Crystal record: ZrV2Te4 (Cm)

ZrV2Te4 was derived from ZrV2Se4 (Cm; itself a constructed crystal) by replacing Se by Te.

Method
The geometry is from r2SCAN (VASP, 500 eV cutoff) under symmetry constraints. Single-point runs followed with the hybrid HSE06 (VASP). Values from PBEsol (VASP) follow a separate relaxation.

Computing times, on virtual CPUs of a shared Intel Xeon server
Method | k-points | One run
r2SCAN (VASP) | 10×6×10 | not given
r2SCAN (GPAW) | 10×6×10 | 26 min on 8 CPUs
PBEsol (VASP) | 10×6×10 | not given
HSE06 (VASP) | 6×4×6 | not given
PBEsol+DMFT (w2dynamics) | 8×6×8 | not given
One run is the wall time to compute the 7-atom cell from scratch, at fixed geometry with those k-points, plus any analysis of its bands, orbitals and charges, which differs between methods. DMFT's k-points and times are for primitive cells, which can have fewer atoms, and one run covers its bands and all the iterations of its loop.

Spin-orbit coupling is left out of the properties listed below, though the crystal holds Te. Bulk ZrV2Te4 was computed with one antiparallel order, which can lower its symmetry. At its relaxed geometry under PBEsol, the parallel order ends about 35 meV per magnetic atom higher, and no other order was tried. That test may not hold for r2SCAN, which finds much larger moments.

Structure
data_ZrV2Te4
_symmetry_space_group_name_H-M 'Cm'
_symmetry_Int_Tables_number 8
_cell_length_a 14.593
_cell_length_b 4.045
_cell_length_c 7.019
_cell_angle_alpha 90
_cell_angle_beta 117.51
_cell_angle_gamma 90
loop_
_atom_site_label
_atom_site_fract_x
_atom_site_fract_y
_atom_site_fract_z
V1 0.2535 0 0.2839
V2 0.508 0 0.5762
Te1 0.1423 0 0.8313
Te2 0.3632 0 0.731
Te3 0.6244 0 0.3274
Te4 0.8877 0 0.2685
Zr1 0.0018 0 0.9986

Stability
At 0 K, the machine-learned potential MACE-MPA-0 finds no imaginary vibration in a supercell of 28 atoms.

Properties
Property | Method and value
Band gap (eV) | r2SCAN gives 0.05, HSE06 gives 0.17, PBEsol gives 0.00
Formation energy (eV/atom) | r2SCAN gives −0.812, PBEsol gives −0.516
Spin moment per atom (μB) | r2SCAN gives 0.00, HSE06 gives 0.00, PBEsol gives 0.01
Volume per atom (Å³) | r2SCAN gives 26.25, PBEsol gives 23.92

OFR2 in the program VASP has no result, as it failed a test of convergence. Dynamical mean-field theory (PBEsol+DMFT in w2dynamics; U = 4.9 eV and J = 0.64 eV on V d; a static U of 2 eV on Te p) describes the paramagnet at 600 K. Such results depend on U and J, and a gap is typically 0.6 eV off. The paramagnet is an insulator, whose states are 60% V d just below the gap and 51% just above. It has a gap of about 0.3 eV and unscreened d moments of up to 3.0 μB.